Relaxed crystal structures

CuNb3O8 (P21/c), relaxed in PBEsol:
{"group": "P2_1/c", "cell": {"a": 7.483, "b": 5.032, "c": 15.225, "beta": 107.45}, "sites": [["Cu", "4e", 0.2465, 0.2459, 0.082], ["Nb", "4e", 0.0142, 0.7476, 0.1636], ["Nb", "4e", 0.245, 0.7517, 0.4235], ["Nb", "4e", 0.4921, 0.2402, 0.3329], ["O", "4e", 0.0069, 0.0753, 0.0989], ["O", "4e", 0.0851, 0.5789, 0.7848], ["O", "4e", 0.1486, 0.0792, 0.4542], ["O", "4e", 0.2349, 0.6043, 0.1548], ["O", "4e", 0.2765, 0.0763, 0.8455], ["O", "4e", 0.3496, 0.6018, 0.5387], ["O", "4e", 0.4162, 0.0756, 0.2174], ["O", "4e", 0.4582, 0.5727, 0.8996]]}

Sr3AlO (P4/mmm), relaxed in r2SCAN:
{"group": "P4/mmm", "cell": {"a": 5.208, "c": 5.093}, "sites": [["Sr", "1a", 0, 0, 0], ["Sr", "2e", 0, 0.5, 0.5], ["Al", "1c", 0.5, 0.5, 0], ["O", "1b", 0, 0, 0.5]]}
